Relaxed point defects in MnFe2Ge3 (Cmmm)

Each is one defect in a periodic cell, named by the atoms that it adds and removes. Nearby atoms may have rearranged, and its site needn't be the most stable one. Unless it was free, the lattice is the bulk crystal's, which may come from another functional.

Pb in place of one Mn atom (Fe16Ge24Mn7Pb, net moment 2.5 μB), relaxed in r2SCAN:
48
Lattice="4.9491 0 -8.2024 4.9491 0 8.2024 -4.9491 -8.7037 0" pbc="T T T"
Pb 0.272 -8.699 -6.842
Ge 2.621 -5.854 -6.208
Ge 2.318 -2.829 -6.16
Mn -0.004 -8.701 -4.072
Fe 1.235 -6.523 -4.116
Mn 2.467 -4.36 -4.12
Fe 3.695 -2.181 -4.087
Ge -2.481 -8.701 -3.52
Ge 0.056 -7.205 -2.072
Ge 2.489 -5.822 -2.072
Ge 2.464 -2.948 -2.077
Ge 5.005 -1.493 -2.071
Ge -2.439 -8.7 -0.835
Mn -0.001 -8.701 -0.064
Fe -1.241 -6.547 -0.06
Fe 1.258 -2.164 -0.081
Fe 3.708 -2.151 -0.059
Ge 2.5 -8.7 -0.042
Fe 1.262 -6.564 -0.022
Fe 3.712 -6.561 -0.038
Ge 0.012 -4.401 -0.031
Mn 2.487 -4.371 -0.039
Ge 4.961 -4.297 -0.035
Fe 6.211 -2.133 -0.022
Ge -0.008 -7.331 2.032
Ge 2.318 -5.87 2.042
Ge 4.936 -5.81 2.043
Ge -0.013 -2.887 2.044
Ge 2.621 -2.844 1.995
Ge 4.942 -1.367 2.033
Ge -2.503 -8.701 4.028
Mn -0.021 -8.701 4.147
Fe -1.255 -6.546 4.072
Fe 1.232 -6.539 4.1
Fe 3.695 -6.517 4.114
Ge -0.007 -4.41 4.12
Mn 2.467 -4.339 4.082
Ge 4.942 -4.288 4.122
Fe 1.235 -2.175 4.087
Fe 3.693 -2.152 4.072
Fe 6.181 -2.159 4.101
Ge 2.464 -5.75 6.125
Ge 2.488 -2.877 6.13
Ge -0.047 -7.251 6.156
Ge 4.902 -1.447 6.156
Fe 1.258 -6.534 8.121
Mn 2.487 -4.328 8.163
Fe 3.712 -2.137 8.165

Pb in place of one Fe atom (Fe15Ge24Mn8Pb, net moment 1.6 μB), relaxed in r2SCAN:
48
Lattice="4.9491 0 -8.2024 4.9491 0 8.2024 -4.9491 -8.7037 0" pbc="T T T"
Pb 1.627 -6.702 -6.822
Ge 2.399 -2.71 -6.165
Ge 4.929 -1.513 -6.172
Fe 3.664 -6.54 -4.158
Mn 2.425 -4.373 -4.168
Ge 2.437 -8.702 -4.131
Fe 1.179 -6.561 -4.114
Fe 3.68 -2.192 -4.078
Ge 4.976 -4.322 -4.027
Mn 4.897 -0.038 -4.036
Ge 2.425 -0.014 -3.409
Ge 0.029 -7.199 -2.082
Ge 2.483 -5.787 -2.102
Ge 2.456 -2.976 -2.073
Ge 4.987 -1.533 -2.067
Ge 2.492 -0.049 -0.769
Fe -1.187 -6.531 -0.094
Fe 1.262 -6.542 -0.061
Ge 0.041 -4.328 -0.101
Mn 4.945 -0.012 -0.072
Ge 7.402 -0.022 -0.143
Fe 3.694 -6.526 -0.029
Mn 2.504 -4.355 -0.001
Ge 4.943 -4.356 -0.002
Mn 7.39 -4.348 -0.011
Fe 1.233 -2.167 -0.048
Fe 3.702 -2.179 -0.047
Fe 6.172 -2.185 -0.034
Ge 0.081 -7.375 2.025
Ge -1.106 -4.973 2.03
Ge 2.47 -2.829 1.999
Ge 4.909 -1.412 2.015
Ge 4.17 -7.675 2.126
Ge 2.357 -5.787 2.05
Ge 4.927 -4.382 3.994
Mn 2.484 -4.337 4.041
Fe 3.691 -2.176 4.044
Fe 3.653 -6.527 4.136
Fe 1.229 -2.166 4.063
Fe 6.157 -2.187 4.102
Mn 4.914 -0.001 4.115
Fe 1.207 -6.525 4.162
Ge 2.467 -2.928 6.102
Ge 4.878 -1.499 6.109
Ge -0.041 -7.183 6.161
Ge 2.46 -5.741 6.152
Mn -0.014 -8.702 8.147
Fe 3.691 -2.177 8.141

Pb in place of one Ge atom (Fe16Ge23Mn8Pb, net moment 0.4 μB), relaxed in r2SCAN:
48
Lattice="4.9491 0 -8.2024 4.9491 0 8.2024 -4.9491 -8.7037 0" pbc="T T T"
Ge -0.016 -7.244 -6.155
Ge 2.475 -5.787 -6.158
Ge 4.933 -1.46 -6.155
Ge 2.475 -2.901 -6.145
Fe -1.238 -6.528 -4.094
Fe 1.238 -6.528 -4.109
Ge 0 -4.352 -4.101
Mn 2.475 -4.352 -4.101
Fe 1.238 -2.175 -4.094
Fe 3.711 -2.175 -4.094
Ge 2.475 0 -4.099
Mn 4.949 0 -4.101
Ge 2.475 -5.803 -2.057
Ge 0.016 -7.244 -2.048
Ge 2.475 -2.917 -2.044
Ge 4.965 -1.46 -2.048
Fe 1.247 -6.518 0
Fe 3.702 -6.518 0
Fe -1.19 -6.447 0
Fe 6.139 -6.447 0
Ge 0 -4.352 0
Mn 2.475 -4.369 0
Ge 4.949 -4.352 0
Mn 7.424 -4.335 0
Fe 1.19 -2.257 0
Fe 3.759 -2.257 0
Fe 6.197 -2.185 0
Fe 8.651 -2.185 0
Pb 2.475 0 0
Mn 5.049 0 0
Ge 7.424 0 0
Mn 9.798 0 0
Ge 0.016 -7.244 2.048
Ge 2.475 -2.917 2.044
Ge 4.965 -1.46 2.048
Ge 2.475 -5.803 2.057
Fe -1.238 -6.528 4.094
Fe 1.238 -6.528 4.109
Ge 0 -4.352 4.101
Mn 2.475 -4.352 4.101
Fe 1.238 -2.175 4.094
Fe 3.711 -2.175 4.094
Ge 2.475 0 4.099
Mn 4.949 0 4.101
Ge 2.475 -2.901 6.145
Ge -0.016 -7.244 6.155
Ge 2.475 -5.787 6.158
Ge 4.933 -1.46 6.155
